Relaxed structures from a DFT study of the As vacancy at the Ga core of the 30° Shockley partial in GaAs (F-43m)

They can include metastable forms and reference structures, such as a clean host or a free molecule. Learned potentials proposed many of the starting structures, and made any amorphous part.

The defect in the dipole's cell (As287Ga288, charge +3), relaxed in r2SCAN:
575
Lattice="21.4436 -19.6645 0.9696 20.3312 19.6645 -0.8532 0 0 16.0337" pbc="T T T"
As 12.495 9.397 -0.349
Ga 28.731 10.226 -0.269
As 17.202 6.138 -0.173
Ga 26.46 6.955 -0.176
As 19.49 9.404 -0.163
As 26.431 9.4 -0.193
Ga 14.822 10.224 -0.248
Ga 21.807 10.216 -0.152
As 14.84 12.703 -0.239
Ga 17.173 13.52 -0.167
Ga 24.116 13.483 -0.15
Ga 17.271 3.686 -0.099
Ga 24.226 3.682 -0.061
As 24.161 6.132 -0.125
Ga 19.521 6.949 -0.137
As 21.803 12.67 -0.131
As 24.133 15.936 -0.085
As 17.209 15.988 -0.112
Ga 19.554 16.802 -0.056
As 21.928 2.86 -0.041
As 19.758 -0.404 0.092
As 26.783 -0.408 0.095
Ga 15.228 0.416 0.071
Ga 22.063 0.41 0.087
As 17.579 -3.67 0.223
As 24.563 -3.676 0.24
Ga 19.885 -2.854 0.198
As 12.979 -0.452 0.153
Ga 12.996 -2.911 0.294
Ga 26.881 -2.861 0.278
As 29.291 -6.954 0.424
As 31.625 -3.623 0.436
Ga 10.735 -6.294 0.475
Ga 31.612 -6.113 0.523
As 10.762 -3.887 0.48
As 8.399 -7.006 0.604
Ga 6.1 -2.901 0.718
Ga 33.951 -2.841 0.812
As 6.13 -0.428 0.856
As 41.096 -0.394 1.039
Ga 3.891 0.445 0.953
Ga 38.77 0.445 1.042
As 34.255 -0.381 1.061
As 4.22 2.884 1.197
Ga 6.585 3.682 1.268
As 6.638 6.139 1.375
Ga 34.539 3.822 1.462
As 34.539 6.244 1.529
Ga 32.204 0.662 1.642
Ga 8.984 6.914 1.568
Ga 11.326 10.228 1.631
As 11.434 2.808 1.691
As 32.234 3.047 1.708
As 13.695 6.128 1.733
Ga 29.92 6.996 1.705
As 29.905 9.434 1.715
As 9.58 -0.617 1.767
Ga 13.752 3.671 1.811
As 27.632 6.149 1.823
Ga 16.02 6.952 1.809
As 15.998 9.415 1.772
Ga 18.322 10.228 1.829
Ga 25.273 10.21 1.819
As 18.328 12.691 1.841
As 25.264 12.66 1.837
As 18.448 2.863 1.93
Ga 20.758 3.68 1.949
Ga 27.672 3.703 1.875
As 20.688 6.132 1.878
Ga 22.998 6.946 1.876
As 22.965 9.398 1.851
Ga 20.653 13.501 1.875
As 20.691 15.96 1.939
Ga 23.014 16.784 1.939
As 25.395 2.86 1.952
As 16.301 -0.408 2.13
As 23.269 -0.41 2.094
As 30.14 -0.41 2.148
Ga 11.77 0.395 2.084
Ga 18.602 0.416 2.095
Ga 25.573 0.414 2.076
As 18.714 -16.772 2.177
Ga 21.041 -15.947 2.155
As 21.108 -13.492 2.244
As 21.064 -3.672 2.211
Ga 16.423 -2.859 2.229
Ga 23.376 -2.862 2.222
Ga 23.433 -12.678 2.261
Ga 16.52 -12.631 2.303
As 16.515 -10.19 2.335
As 23.456 -10.221 2.296
Ga 18.828 -9.383 2.293
Ga 25.781 -9.416 2.345
As 25.776 -6.955 2.326
As 18.804 -6.934 2.281
Ga 21.117 -6.124 2.271
As 14.128 -3.693 2.314
As 28.07 -3.681 2.325
Ga 14.166 -6.144 2.357
Ga 28.1 -6.147 2.403
Ga 9.558 -3.005 2.411
Ga 30.397 -2.869 2.39
As 30.449 -10.272 2.498
Ga 11.882 -9.419 2.475
As 11.869 -6.982 2.501
As 32.787 -6.955 2.554
Ga 7.239 -6.2 2.622
Ga 35.119 -6.155 2.733
As 7.252 -3.756 2.67
Ga 7.484 0.413 2.744
As 35.169 -3.684 2.789
Ga 37.52 -2.871 2.887
As 2.784 -0.415 2.945
Ga 0.491 0.434 2.976
As 37.692 -0.407 3.085
Ga 35.445 0.501 3.109
As 7.798 2.824 3.262
As 35.618 2.935 3.439
Ga 10.175 3.578 3.617
As 10.167 6.063 3.604
Ga 33.393 7.016 3.564
Ga 31.042 3.81 3.733
As 31.08 6.23 3.709
Ga 12.496 6.917 3.711
As 12.496 9.394 3.659
Ga 28.745 10.224 3.738
As 17.196 6.133 3.831
Ga 26.469 6.958 3.834
As 19.488 9.407 3.838
As 26.439 9.405 3.815
Ga 14.824 10.214 3.767
As 14.844 12.684 3.773
As 14.939 2.855 3.859
As 28.811 2.899 3.908
Ga 17.264 3.677 3.911
As 24.169 6.132 3.882
Ga 19.516 6.949 3.87
Ga 21.806 10.22 3.854
As 21.81 12.679 3.87
Ga 17.175 13.495 3.852
Ga 24.127 13.495 3.853
As 17.224 15.957 3.917
As 24.17 15.954 3.914
As 21.936 2.86 3.966
Ga 24.232 3.681 3.951
Ga 19.557 16.784 3.96
As 19.801 -0.408 4.092
As 26.698 -0.423 4.133
Ga 15.074 0.412 4.102
Ga 22.1 0.412 4.088
Ga 28.954 0.468 4.118
As 22.174 -16.777 4.152
Ga 24.512 -15.952 4.173
Ga 17.605 -15.923 4.205
As 17.594 -3.678 4.23
Ga 19.896 -2.859 4.205
As 12.746 -0.431 4.206
As 17.649 -13.474 4.29
As 24.584 -13.498 4.267
Ga 19.965 -12.661 4.258
Ga 26.918 -12.694 4.338
As 19.976 -10.208 4.294
Ga 22.295 -9.399 4.297
As 15.338 -6.949 4.346
As 22.278 -6.944 4.284
Ga 17.644 -6.128 4.287
Ga 24.598 -6.141 4.315
As 24.551 -3.684 4.251
Ga 12.949 -2.879 4.306
Ga 26.869 -2.877 4.297
As 13.056 -10.221 4.444
As 26.949 -10.232 4.363
Ga 15.36 -9.393 4.353
As 29.291 -6.955 4.433
Ga 29.282 -9.432 4.476
Ga 10.676 -6.131 4.493
Ga 31.617 -6.121 4.527
As 10.642 -3.654 4.503
As 31.638 -3.63 4.45
As 8.391 -6.994 4.612
Ga 6.163 -2.901 4.717
Ga 33.994 -2.884 4.797
As 6.39 -0.436 4.81
Ga 4.059 0.42 4.918
As 34.251 -0.408 5.09
As 41.122 -0.415 5.084
Ga 38.848 0.446 5.123
As 4.243 2.873 5.192
Ga 6.597 3.67 5.26
As 6.647 6.132 5.371
Ga 34.543 3.803 5.49
As 34.543 6.229 5.55
Ga 8.988 6.913 5.569
Ga 11.328 10.227 5.637
Ga 32.205 0.674 5.663
As 11.393 2.784 5.721
As 32.231 3.052 5.732
As 13.684 6.108 5.744
Ga 29.92 6.989 5.747
As 29.905 9.428 5.73
Ga 13.732 3.645 5.828
As 27.627 6.154 5.842
Ga 16.014 6.933 5.819
As 16 9.395 5.78
Ga 18.325 10.212 5.839
Ga 25.27 10.206 5.827
As 25.256 12.654 5.848
As 18.454 2.864 5.935
Ga 27.66 3.711 5.92
As 20.689 6.132 5.883
Ga 22.998 6.944 5.882
As 22.962 9.396 5.857
As 18.338 12.673 5.852
Ga 20.661 13.492 5.882
As 20.706 15.95 5.945
Ga 23.027 16.785 5.937
As 25.387 2.859 5.973
Ga 20.762 3.68 5.955
As 16.325 -0.414 6.078
As 23.247 -0.414 6.125
Ga 18.62 0.416 6.068
Ga 25.542 0.412 6.131
As 18.717 -16.767 6.195
Ga 21.041 -15.939 6.168
As 21.058 -3.676 6.225
Ga 16.425 -2.864 6.222
Ga 23.368 -2.866 6.236
As 30.146 -0.409 6.16
As 21.107 -13.488 6.254
Ga 23.43 -12.672 6.271
Ga 16.523 -12.639 6.315
As 16.514 -10.196 6.35
As 23.455 -10.217 6.304
Ga 18.826 -9.387 6.305
As 25.776 -6.954 6.335
As 18.8 -6.938 6.296
Ga 21.113 -6.128 6.283
As 14.13 -3.7 6.292
As 28.07 -3.682 6.338
Ga 11.634 0.384 6.279
Ga 11.883 -9.429 6.449
Ga 25.781 -9.414 6.356
As 11.872 -6.991 6.442
Ga 14.17 -6.149 6.351
Ga 28.1 -6.148 6.411
Ga 30.399 -2.873 6.396
As 30.451 -10.273 6.504
As 32.788 -6.956 6.563
Ga 7.23 -6.211 6.638
Ga 9.524 -3.002 6.625
Ga 35.122 -6.163 6.737
As 7.224 -3.771 6.711
As 35.176 -3.69 6.807
Ga 37.524 -2.878 6.897
As 2.845 -0.413 6.9
Ga 7.341 0.432 6.941
Ga 0.559 0.434 6.955
As 37.676 -0.411 7.112
Ga 35.411 0.496 7.168
As 9.514 -0.61 7.253
As 7.758 2.849 7.288
As 35.609 2.932 7.478
Ga 10.151 3.593 7.638
As 10.157 6.072 7.615
Ga 33.383 7.024 7.582
As 31.089 6.188 7.737
Ga 12.492 6.915 7.719
As 12.496 9.391 7.665
Ga 28.73 10.222 7.744
Ga 31.075 3.745 7.818
As 17.202 6.137 7.842
As 26.43 9.399 7.824
Ga 14.829 10.197 7.772
As 14.858 12.666 7.767
As 14.96 2.853 7.865
As 28.819 2.892 7.929
Ga 17.272 3.685 7.916
As 24.16 6.129 7.893
Ga 19.521 6.948 7.879
Ga 26.459 6.953 7.853
As 19.49 9.403 7.851
Ga 21.806 10.214 7.864
As 21.803 12.669 7.884
Ga 17.189 13.483 7.859
Ga 24.115 13.483 7.864
As 17.243 15.946 7.917
As 24.132 15.937 7.929
As 21.928 2.858 7.979
Ga 24.226 3.679 7.971
Ga 19.581 16.781 7.968
As 19.762 -0.405 8.111
Ga 15.228 0.416 8.085
Ga 22.069 0.409 8.112
As 22.19 -16.776 8.153
Ga 24.526 -15.953 8.173
Ga 17.599 -15.928 8.223
As 17.578 -3.673 8.241
Ga 19.884 -2.856 8.216
As 12.978 -0.452 8.168
As 26.739 -0.414 8.151
Ga 29.017 0.466 8.172
As 17.65 -13.48 8.304
As 24.59 -13.499 8.268
Ga 19.966 -12.664 8.269
Ga 26.926 -12.703 8.34
As 19.978 -10.212 8.303
Ga 22.295 -9.4 8.307
As 22.28 -6.946 8.293
Ga 17.633 -6.124 8.298
Ga 24.598 -6.139 8.323
As 24.551 -3.683 8.259
Ga 12.994 -2.911 8.31
Ga 26.864 -2.868 8.308
As 26.952 -10.237 8.369
Ga 15.35 -9.39 8.363
As 29.293 -6.955 8.44
As 15.324 -6.943 8.357
As 13.038 -10.199 8.455
Ga 29.284 -9.434 8.482
Ga 10.733 -6.293 8.489
Ga 31.617 -6.109 8.531
As 10.76 -3.887 8.494
As 31.645 -3.615 8.46
As 8.398 -7.008 8.616
Ga 6.099 -2.901 8.732
Ga 34.005 -2.841 8.796
As 6.128 -0.427 8.871
Ga 3.889 0.445 8.97
As 34.146 -0.371 9.129
As 41.195 -0.417 9.081
Ga 38.914 0.434 9.104
As 4.218 2.885 9.213
Ga 6.584 3.68 9.284
As 6.637 6.137 9.392
Ga 34.488 3.792 9.532
As 34.545 6.222 9.558
Ga 8.984 6.91 9.584
Ga 11.327 10.216 9.645
As 11.433 2.807 9.707
As 13.695 6.125 9.749
Ga 29.913 7.011 9.739
As 29.901 9.445 9.732
As 9.578 -0.616 9.78
As 32.239 2.932 9.797
Ga 13.751 3.668 9.827
Ga 16.021 6.943 9.829
As 16.002 9.404 9.796
Ga 25.272 10.212 9.836
As 18.447 2.864 9.948
Ga 27.679 3.699 9.95
As 20.687 6.132 9.896
As 27.63 6.149 9.851
Ga 22.996 6.946 9.895
As 22.964 9.398 9.868
Ga 18.327 10.215 9.852
As 18.338 12.676 9.871
As 25.263 12.661 9.853
Ga 20.661 13.492 9.898
As 25.397 2.86 9.984
Ga 20.757 3.679 9.968
As 20.704 15.949 9.969
Ga 23.024 16.78 9.962
As 16.299 -0.407 10.146
As 23.265 -0.41 10.129
Ga 11.768 0.394 10.099
Ga 18.601 0.416 10.112
Ga 25.568 0.413 10.14
As 18.734 -16.776 10.2
Ga 21.057 -15.945 10.176
As 21.062 -3.673 10.23
Ga 16.423 -2.858 10.245
Ga 23.373 -2.862 10.245
As 30.206 -0.375 10.19
As 21.113 -13.492 10.262
Ga 23.437 -12.679 10.278
Ga 16.521 -12.641 10.324
As 23.456 -10.222 10.313
Ga 18.827 -9.386 10.31
As 25.773 -6.957 10.342
As 18.803 -6.937 10.299
Ga 21.115 -6.125 10.289
As 14.128 -3.692 10.329
As 28.06 -3.683 10.343
As 16.515 -10.198 10.353
Ga 25.781 -9.417 10.361
Ga 14.165 -6.142 10.372
Ga 28.094 -6.146 10.412
Ga 9.556 -3.003 10.425
Ga 30.364 -2.822 10.368
As 30.447 -10.276 10.515
Ga 11.88 -9.414 10.488
As 11.868 -6.977 10.515
As 32.786 -6.964 10.565
Ga 7.237 -6.198 10.634
Ga 35.133 -6.217 10.733
As 7.25 -3.754 10.684
Ga 32.399 0.605 10.661
As 35.209 -3.724 10.761
Ga 7.483 0.413 10.761
Ga 35.678 0.566 10.785
Ga 37.566 -2.913 10.911
As 2.808 -0.42 10.978
Ga 0.525 0.434 11.029
As 37.796 -0.453 11.135
As 7.797 2.823 11.279
As 35.625 2.909 11.496
Ga 10.175 3.576 11.633
As 10.166 6.061 11.622
Ga 33.381 7.034 11.571
As 31.074 6.256 11.733
Ga 12.496 6.913 11.728
As 12.496 9.391 11.676
Ga 31.105 3.841 11.762
As 26.436 9.411 11.832
Ga 14.825 10.204 11.789
Ga 28.739 10.238 11.752
As 14.847 12.678 11.796
As 14.938 2.856 11.876
As 28.869 2.877 11.934
Ga 17.263 3.676 11.929
As 17.196 6.131 11.853
As 24.166 6.135 11.9
Ga 19.516 6.946 11.89
Ga 26.465 6.964 11.854
As 19.491 9.403 11.862
Ga 21.809 10.218 11.874
As 21.815 12.675 11.894
Ga 17.181 13.486 11.877
Ga 24.131 13.494 11.873
As 24.175 15.952 11.938
As 21.933 2.862 11.986
Ga 24.23 3.684 11.974
As 17.233 15.949 11.956
Ga 19.567 16.783 11.985
As 19.795 -0.407 12.112
Ga 15.072 0.413 12.118
Ga 22.09 0.413 12.112
As 22.184 -16.775 12.176
Ga 24.519 -15.951 12.194
Ga 17.615 -15.937 12.232
As 17.594 -3.676 12.247
Ga 19.896 -2.857 12.224
As 12.744 -0.43 12.222
As 26.753 -0.401 12.177
Ga 29.061 0.417 12.196
As 17.654 -13.483 12.309
As 24.585 -13.498 12.286
Ga 19.97 -12.664 12.276
As 19.978 -10.21 12.311
Ga 22.297 -9.398 12.313
As 22.282 -6.942 12.301
Ga 17.645 -6.125 12.304
Ga 24.602 -6.134 12.333
As 24.558 -3.678 12.269
Ga 12.948 -2.877 12.322
Ga 26.872 -2.853 12.319
Ga 26.919 -12.696 12.356
As 26.946 -10.234 12.38
Ga 15.362 -9.386 12.367
As 29.272 -6.967 12.446
As 15.339 -6.943 12.361
As 13.057 -10.206 12.455
Ga 29.279 -9.443 12.493
Ga 31.597 -6.165 12.541
Ga 10.674 -6.125 12.507
As 31.553 -3.655 12.459
As 10.641 -3.649 12.518
As 8.389 -6.983 12.627
Ga 33.931 -3.301 12.75
Ga 6.168 -2.902 12.737
As 6.398 -0.438 12.833
Ga 4.07 0.418 12.948
As 41.118 -0.416 13.12
Ga 38.845 0.453 13.209
Ga 32.876 0.579 13.238
As 4.247 2.873 13.214
Ga 6.599 3.67 13.279
As 6.647 6.132 13.389
As 34.557 6.277 13.548
Ga 34.497 3.867 13.57
Ga 8.989 6.912 13.587
As 11.393 2.784 13.739
As 32.268 2.96 13.699
Ga 29.909 7.022 13.747
As 29.9 9.453 13.745
Ga 11.328 10.221 13.656
Ga 13.732 3.645 13.846
As 13.683 6.109 13.763
Ga 16.013 6.935 13.84
As 15.999 9.399 13.805
Ga 25.271 10.209 13.845
Ga 27.681 3.705 13.902
As 20.688 6.132 13.903
As 27.628 6.154 13.853
Ga 22.997 6.946 13.899
As 22.963 9.397 13.877
Ga 18.325 10.214 13.861
As 18.338 12.676 13.88
As 25.258 12.656 13.868
Ga 20.662 13.494 13.903
As 18.451 2.864 13.954
As 25.398 2.863 13.985
Ga 20.758 3.681 13.973
As 20.706 15.952 13.973
Ga 23.028 16.785 13.959
As 16.32 -0.412 14.095
As 23.249 -0.41 14.142
As 30.51 -0.308 14.135
Ga 18.614 0.416 14.086
Ga 25.545 0.414 14.135
As 18.731 -16.76 14.223
Ga 21.052 -15.934 14.192
As 21.063 -3.671 14.242
Ga 16.424 -2.862 14.239
As 21.112 -13.483 14.274
Ga 23.435 -12.666 14.289
Ga 16.536 -12.619 14.328
As 23.46 -10.21 14.322
Ga 18.833 -9.377 14.321
As 18.805 -6.93 14.312
Ga 21.118 -6.123 14.3
As 14.13 -3.696 14.308
As 28.099 -3.654 14.346
Ga 23.374 -2.861 14.252
Ga 11.636 0.384 14.297
As 16.522 -10.181 14.363
Ga 25.786 -9.404 14.373
As 25.787 -6.941 14.351
Ga 14.171 -6.145 14.366
Ga 28.113 -6.124 14.43
Ga 30.407 -2.753 14.428
As 30.449 -10.274 14.522
Ga 11.881 -9.417 14.46
As 11.872 -6.982 14.456
As 32.779 -6.959 14.582
Ga 9.527 -3.002 14.645
Ga 7.232 -6.21 14.658
Ga 35.109 -6.156 14.747
As 7.227 -3.771 14.732
As 35.151 -3.635 14.824
Ga 37.514 -2.799 14.891
As 2.839 -0.412 14.923
Ga 35.018 0.55 14.887
Ga 0.548 0.43 14.99
Ga 7.347 0.432 14.962
As 37.44 -0.333 15.054
As 9.518 -0.611 15.275
As 7.761 2.85 15.307
As 35.612 2.916 15.482
As 10.158 6.075 15.633
Ga 33.385 7.046 15.581
Ga 10.153 3.595 15.656
Ga 31.093 3.771 15.703
As 31.091 6.209 15.716
Ga 12.493 6.92 15.737
As 14.959 2.854 15.884
As 28.845 2.887 15.913
Ga 29.09 0.445 16.03
As 22.192 -16.778 16.176
Ga 24.526 -15.952 16.194
Ga 17.587 -15.918 16.236
As 17.649 -13.469 16.317
As 24.59 -13.498 16.286
Ga 19.966 -12.659 16.287
As 19.981 -10.206 16.32
Ga 22.299 -9.395 16.324
As 22.286 -6.941 16.309
Ga 17.635 -6.121 16.314
Ga 24.605 -6.133 16.34
Ga 26.926 -12.702 16.358
As 26.952 -10.236 16.386
Ga 15.353 -9.383 16.377
As 15.326 -6.937 16.372
As 13.038 -10.182 16.466
Ga 29.283 -9.433 16.501
